Relaxed surfaces of MgNiGe2O6 (C2/c)

Miller indices refer to the conventional cell with roughly a = 9.6 Å, b = 8.9 Å, c = 5.2 Å, beta = 101.0°. A slab's termination, or an adsorbate's site, needn't be the most stable one. Unless it was free, the lattice is the bulk crystal's, which may come from another functional.

A (110) slab (16 Ge, 8 Mg, 8 Ni and 48 O atoms), relaxed in r2SCAN:
80
Lattice="5.1475 0 0 1.7764 12.9473 0 0 0 26.9114" pbc="T T F"
O 1.541 5.247 7.163
O 2.429 11.721 7.162
Ni 1.325 0.431 7.766
O 2.103 2.328 7.786
Ni 2.213 6.904 7.766
O 2.991 8.802 7.785
Ge 1.418 3.881 8.178
Ge 2.306 10.354 8.177
O 3.923 6.389 8.486
O 4.811 12.862 8.486
O 4.832 3.609 8.723
O 5.721 10.083 8.722
Mg 3.735 1.74 8.884
Mg 4.623 8.213 8.883
O 0.339 0.862 9.414
O 1.227 7.336 9.414
Ge 3.982 5.004 9.516
Ge 4.87 11.477 9.516
O 2.303 4.357 9.737
O 3.191 10.829 9.737
O 2.801 1.72 10.73
O 3.689 8.194 10.729
Ge 1.114 1.132 10.925
Ge 2.002 7.605 10.925
O 4.733 5.289 11.036
O 5.621 11.762 11.036
O 5.378 2.549 11.594
O 6.266 9.022 11.594
Mg 1.289 4.467 11.681
Mg 2.178 10.94 11.681
O 2.096 6.329 12.107
O 2.984 12.803 12.106
Ge 3.698 2.281 12.189
Ge 4.586 8.755 12.189
O 2.946 3.755 12.62
O 3.834 10.228 12.62
Ni 3.861 5.539 12.855
Ni 4.749 12.013 12.855
O 3.797 0.949 13.308
O 4.685 7.422 13.308
O 5.61 4.744 13.604
O 6.498 11.218 13.604
Ni 0.398 0.154 14.057
Ni 1.287 6.628 14.057
O 1.313 1.938 14.292
O 2.201 8.412 14.291
Ge 0.561 3.412 14.722
Ge 1.449 9.886 14.722
O 3.051 5.838 14.805
O 3.94 12.311 14.805
Mg 2.97 1.227 15.23
Mg 3.858 7.7 15.23
O 4.029 3.145 15.318
O 4.917 9.618 15.318
O 4.673 0.405 15.876
O 5.562 6.878 15.875
Ge 3.145 4.562 15.986
Ge 4.033 11.035 15.986
O 1.458 3.973 16.182
O 2.346 10.447 16.182
O 1.956 1.338 17.175
O 2.844 7.81 17.174
Ge 0.278 0.69 17.395
Ge 1.166 7.163 17.395
O 3.921 4.83 17.498
O 4.809 11.304 17.498
Mg 5.672 3.953 18.028
Mg 6.56 10.427 18.028
O 4.574 2.084 18.19
O 5.463 8.557 18.189
O 1.224 5.778 18.426
O 2.113 12.252 18.425
Ge 2.841 1.813 18.735
Ge 3.73 8.286 18.734
O 2.157 3.365 19.127
Ni 2.934 5.262 19.145
O 3.045 9.839 19.125
Ni 3.822 11.736 19.145
O 2.719 0.446 19.749
O 3.607 6.92 19.749

A (010) slab (16 Ge, 8 Mg, 8 Ni and 48 O atoms), relaxed in r2SCAN:
80
Lattice="5.1475 0 0 1.7764 9.427 0 0 0 31.9743" pbc="T T F"
O 1.103 3.476 7.176
O 3.247 5.951 7.176
Mg 4.749 4.714 7.5
Ge 1.999 2.763 8.425
Ge 2.351 6.664 8.425
O 2.23 1.042 8.581
O 2.12 8.385 8.581
Ni 3.861 0 8.742
O 3.71 3.374 8.668
O 5.787 6.053 8.668
O 1.159 3.39 9.943
O 3.191 6.037 9.943
Ni 1.287 0 10.119
O 4.702 1.104 10.16
Ge 4.608 2.857 10.156
Ge 4.889 6.57 10.156
O 4.795 8.323 10.16
Mg 2.175 4.714 11.37
O 3.858 3.615 11.49
O 5.639 5.812 11.49
O 2.175 1.095 11.606
O 2.175 8.332 11.606
Mg 3.861 0 11.753
Ge 1.416 1.878 12.924
Ge 2.934 7.549 12.924
O 1.35 3.623 12.96
Ni 4.749 4.714 12.952
O 3 5.804 12.96
O 4.867 1.306 13.149
O 4.63 8.121 13.149
O 2.293 1.304 14.397
O 2.057 8.123 14.397
Ge 3.987 1.879 14.617
O 3.924 3.624 14.566
Ni 2.175 4.714 14.57
O 5.574 5.803 14.566
Ge 5.51 7.548 14.617
Mg 1.287 0 15.84
O 4.741 1.107 15.946
O 4.756 8.32 15.946
O 1.294 3.606 16.029
O 3.056 5.821 16.029
Mg 4.749 4.714 16.135
Ni 3.861 0 17.405
O 2.112 1.089 17.409
Ge 2.049 2.834 17.357
Ge 2.302 6.593 17.357
O 2.239 8.338 17.409
O 3.743 3.409 17.577
O 5.755 6.018 17.577
O 1.168 3.407 18.825
O 3.182 6.02 18.825
Ni 1.287 0 19.023
O 4.686 1.09 19.015
O 4.812 8.337 19.015
Ge 4.619 2.835 19.051
Ge 4.878 6.592 19.051
Mg 2.175 4.714 20.222
O 3.861 3.618 20.368
O 5.637 5.809 20.368
O 2.178 1.098 20.485
O 2.173 8.329 20.485
Mg 3.861 0 20.604
Ge 1.427 1.856 21.818
O 1.334 3.61 21.815
O 3.017 5.817 21.815
Ge 2.923 7.571 21.818
Ni 4.749 4.714 21.856
O 4.877 1.323 22.032
O 4.621 8.104 22.032
Ni 2.175 4.714 23.232
O 2.325 1.34 23.306
O 2.025 8.087 23.306
O 3.806 3.672 23.393
O 5.692 5.755 23.393
Ge 4.037 1.951 23.549
Ge 5.461 7.476 23.549
Mg 1.287 0 24.475
O 4.933 1.237 24.799
O 4.565 8.19 24.799

A (130) slab (32 Ge, 16 Mg, 16 Ni and 96 O atoms), relaxed in r2SCAN:
160
Lattice="5.1475 0 0 0.1817 29.6409 0 0 0 30.4154" pbc="T T F"
O 0.882 22.423 7.205
O 5.215 25.28 7.795
O 3.88 20.138 7.939
Mg 2.451 21.491 7.87
Ge 5.244 23.603 8.139
O 3.51 23.124 8.585
Ni 0.718 26.496 9.037
Ge 4.802 19.864 9.325
O 1.369 20.494 9.387
O 2.461 25.755 9.44
O 0.916 23.418 9.81
Ge 2.596 24.076 9.827
O 1.447 28.216 9.867
O 4.173 13.525 9.964
O 5.009 18.26 10
O 0.595 1.443 10.529
Ni 1.485 17.341 10.461
Mg 0.518 12.452 10.64
O 3.103 16.281 10.623
O 3.96 20.899 10.607
Mg 3.095 27.209 10.597
O 2.004 11.172 10.684
O 4.856 26.199 10.708
Ge 3.297 14.587 10.949
Ge 0.708 29.412 10.879
Ge 2.256 20.469 10.953
O 3.308 23.686 11.349
O 4.124 28.945 11.266
O 1.586 14.069 11.369
O 2.35 18.791 11.499
Mg 4.984 22.608 11.497
Ni 1.249 2.655 11.788
Ni 4.071 17.731 11.765
O 1.491 21.561 12.025
Ge 2.886 10.862 12.094
O 2.974 1.904 12.204
O 4.602 11.501 12.155
O 0.65 16.685 12.16
Ge 0.459 25.751 12.183
O 2.144 26.384 12.247
O 1.571 29.198 12.503
Ge 3.072 0.214 12.573
O 2.003 4.407 12.62
O 4.145 14.429 12.585
Ge 0.696 15.004 12.641
O 0.596 24.107 12.743
O 3.062 9.258 12.754
O 4.981 19.185 12.848
Ni 2.369 23.083 13.03
Ni 4.68 8.323 13.215
O 1.143 7.247 13.317
Mg 1.517 18.209 13.341
Mg 3.635 3.332 13.372
O 2.051 11.899 13.367
O 4.12 22.032 13.374
O 4.706 26.749 13.392
O 0.271 2.376 13.467
O 3.213 17.147 13.578
Ge 1.229 5.548 13.662
Ge 0.351 11.456 13.733
Ge 4.216 20.36 13.82
Ge 3.024 26.258 13.809
O 4.652 5.076 14.022
O 1.441 14.674 14.143
O 4.003 29.482 14.073
O 0.4 9.778 14.25
Mg 3.115 13.597 14.294
O 2.541 19.853 14.269
O 3.138 24.583 14.277
Mg 0.553 28.417 14.299
Ni 2.114 8.721 14.529
Ni 4.893 23.54 14.595
O 4.774 12.592 14.78
O 2.233 27.394 14.814
O 3.815 7.673 14.885
O 1.524 22.504 14.927
Ge 1.021 1.931 14.954
O 2.702 2.57 15.025
Ge 3.991 16.809 15.054
O 0.54 17.401 15.164
O 2.125 5.391 15.251
Ge 3.821 5.983 15.361
O 5.11 20.222 15.391
O 1.141 0.287 15.489
O 3.997 15.119 15.53
Ge 1.644 20.861 15.461
O 3.038 10.2 15.635
O 0.614 25.038 15.601
Ni 3.1 28.893 15.82
Ni 0.551 14.071 15.886
O 0.124 2.939 16.147
Mg 4.697 9.195 16.121
Mg 2.293 24.016 16.116
O 4.856 27.85 16.138
O 2.264 13.014 16.165
O 1.224 8.118 16.272
O 3.991 22.951 16.342
O 3.16 17.716 16.393
Ge 3.596 2.432 16.595
Ge 4.969 26.175 16.607
Ge 2.313 11.336 16.682
O 4.599 5.645 16.837
Ge 1.435 17.244 16.753
O 2.394 20.416 16.948
O 3.692 0.76 17.041
O 0.614 10.893 17.048
Mg 4.177 19.46 17.043
O 3.287 25.683 17.024
Mg 1.147 4.583 17.075
O 1.522 15.545 17.098
Ni 3.132 14.469 17.2
Ni 0.478 29.35 17.385
O 2.831 3.607 17.567
O 4.75 13.534 17.661
O 2.25 28.325 17.673
Ge 1.968 7.788 17.774
O 3.667 8.363 17.83
O 0.661 18.385 17.795
Ge 4.74 22.578 17.842
O 1.275 23.235 17.912
O 4.838 20.888 18.212
O 0.702 26.049 18.168
Ge 2.387 26.682 18.232
O 2.014 6.107 18.256
O 3.21 11.291 18.26
Ge 4.926 11.93 18.322
O 1.173 1.231 18.39
Ni 1.416 20.137 18.627
Ni 3.741 5.061 18.65
Mg 2.828 0.184 18.919
O 0.314 4.001 18.916
O 1.078 8.723 19.047
O 3.87 23.488 19.149
O 4.685 28.747 19.066
Ge 0.408 2.323 19.463
Ge 4.515 8.205 19.467
Ge 2.138 23.021 19.536
O 0.661 11.62 19.732
O 3.137 26.233 19.707
O 3.852 1.893 19.809
O 4.709 6.511 19.793
Mg 2.147 10.34 19.776
Mg 4.899 25.224 19.818
O 2.07 21.348 19.886
Ni 1.18 5.451 19.954
O 2.803 4.532 20.416
O 3.639 9.267 20.451
O 1.399 24.217 20.548
Ge 0.25 28.357 20.588
O 1.93 29.015 20.605
O 1.295 2.298 21.028
O 0.385 26.678 20.975
Ge 3.01 2.928 21.09
Ni 2.128 25.936 21.378
O 4.484 29.308 21.83
Ge 2.75 28.83 22.276
Mg 0.214 1.3 22.546
O 3.931 2.654 22.476
O 2.779 27.153 22.62
O 1.782 0.369 23.21

A (22-1) slab (32 Ge, 16 Mg, 16 Ni and 96 O atoms), relaxed in r2SCAN with the first 68 atoms held:
160
Lattice="12.7057 0 0 -5.8034 11.7094 0 0 0 25.7109" pbc="T T F"
Mg 2.588 0.074 10.781
O 2.331 2.139 10.778
Ge 7.633 2.112 10.81
Mg -0.313 5.929 10.781
O -0.571 7.994 10.778
Ge 4.732 7.966 10.81
O 4.544 0.486 11.105
O 1.642 6.341 11.105
Ni 4.314 2.501 11.213
O 4.057 4.598 11.181
Ge 9.359 4.634 11.159
Ni 1.412 8.355 11.213
O 1.155 10.452 11.181
Ge 6.457 10.488 11.159
O 6.297 2.877 11.635
Ni 6.039 4.973 11.604
O 3.395 8.731 11.635
Ni 3.138 10.828 11.604
O 8.712 1.133 11.711
Ge 0.994 2.841 11.657
O 5.81 6.988 11.711
Ge -1.907 8.695 11.657
Mg 10.667 1.545 12.035
O 8.022 5.335 12.038
Ge 2.72 5.362 12.006
Mg 7.765 7.4 12.035
Ge -0.182 11.217 12.006
O 5.121 11.19 12.038
O 10.375 3.695 12.319
O 7.473 9.549 12.319
O -0.084 1.804 12.49
O -2.985 7.659 12.49
O 1.704 4.075 12.762
O -1.197 9.93 12.762
O 2.296 0.035 12.949
O -0.605 5.89 12.949
O 4.084 2.307 13.221
O 1.183 8.161 13.221
O 6.332 0.416 13.392
O 3.43 6.271 13.392
Mg 6.039 2.566 13.676
Ge -1.621 4.603 13.705
O 5.782 4.63 13.673
Mg 3.138 8.42 13.676
Ge -4.523 10.458 13.705
O 2.88 10.485 13.673
O 7.995 2.977 14
O 5.093 8.832 14
O 10.409 1.234 14.076
Ge 3.006 1.27 14.054
Ni 7.765 4.992 14.107
Ge 0.104 7.125 14.054
O 7.508 7.089 14.076
Ni 4.863 10.847 14.107
Ni -0.313 1.61 14.498
O 9.748 5.368 14.529
Ni -3.215 7.465 14.498
O 6.846 11.223 14.529
O -0.543 3.625 14.606
Ge 4.445 5.332 14.552
O -3.445 9.479 14.606
Ge 1.544 11.187 14.552
O 1.67 1.972 14.933
Ge 9.073 1.999 14.901
Mg 1.412 4.036 14.93
O -1.232 7.826 14.933
Ge 6.171 7.854 14.901
Mg -1.489 9.891 14.93
O 5.226 1.022 7.208
O 2.324 6.877 7.208
O 7.005 3.344 7.385
O 4.104 9.199 7.385
O 9.362 1.5 7.681
O 6.461 7.355 7.681
Mg 8.938 3.4 7.925
Mg 6.036 9.254 7.925
O 8.732 5.431 8.031
O 5.83 11.286 8.031
O -1.7 3.923 8.149
O -4.601 9.777 8.149
Ge 5.991 2.321 8.211
Ge 1.507 5.784 8.249
Ge 3.089 8.176 8.211
Ge -1.395 11.639 8.248
O 0.671 2.053 8.319
O -2.231 7.908 8.319
Ni 0.752 0.011 8.432
Ni -2.149 5.866 8.432
O 2.502 4.458 8.568
O -0.4 10.313 8.568
O 2.839 0.408 8.708
Ge 10.237 0.431 8.665
O -0.063 6.263 8.708
Ge 7.335 6.286 8.665
Ni 2.52 2.483 8.803
Ni -0.382 8.337 8.803
Ge -0.707 2.855 9.073
O 4.54 2.888 9.094
Ge -3.609 8.71 9.073
O 1.638 8.743 9.094
Mg 4.418 4.973 9.225
Mg 1.516 10.827 9.225
O 6.856 1.238 9.431
O 3.954 7.093 9.431
O 6.299 5.216 9.599
O 3.397 11.071 9.599
O 11.06 1.602 9.921
O 8.158 7.457 9.921
O 8.67 3.387 10.089
O 5.768 9.242 10.089
O 0.083 3.818 10.448
O -2.214 5.658 10.388
O -2.819 9.672 10.448
O -5.116 11.513 10.388
O 3.918 0.293 15.263
O 3.313 4.307 15.323
O 1.016 6.148 15.263
O 0.411 10.162 15.323
O 8.037 0.723 15.622
O 5.135 6.578 15.622
O 5.647 2.509 15.79
O 2.745 8.363 15.79
O 7.506 4.75 16.112
O 4.604 10.604 16.112
O 9.85 2.873 16.28
O 6.948 8.727 16.28
Mg 9.387 4.993 16.485
Mg 6.485 10.847 16.486
O -0.539 1.222 16.617
Ge 4.708 1.256 16.638
O -3.441 7.077 16.617
Ge 1.806 7.111 16.638
Ni 1.481 1.628 16.908
Ni -1.421 7.483 16.908
O 1.162 3.702 17.003
Ge 6.47 3.679 17.046
Ge 3.568 9.534 17.046
O -1.74 9.557 17.003
O -1.403 5.508 17.143
O -4.305 11.362 17.143
Ni 3.248 4.1 17.279
Ni 0.346 9.955 17.279
O 3.33 2.058 17.392
O 0.428 7.912 17.392
Ge 10.715 1.789 17.5
Ge -0.408 4.181 17.462
Ge 7.814 7.644 17.5
Ge -3.31 10.036 17.463
O 5.7 0.188 17.562
O 2.798 6.043 17.562
O 5.073 4.535 17.68
O 2.171 10.389 17.68
Mg 7.769 0.711 17.786
Mg 4.867 6.566 17.786
O 7.344 2.61 18.03
O 4.442 8.465 18.03
O 9.701 0.767 18.326
O 6.799 6.621 18.326
O -1.226 3.089 18.503
O -4.127 8.943 18.503
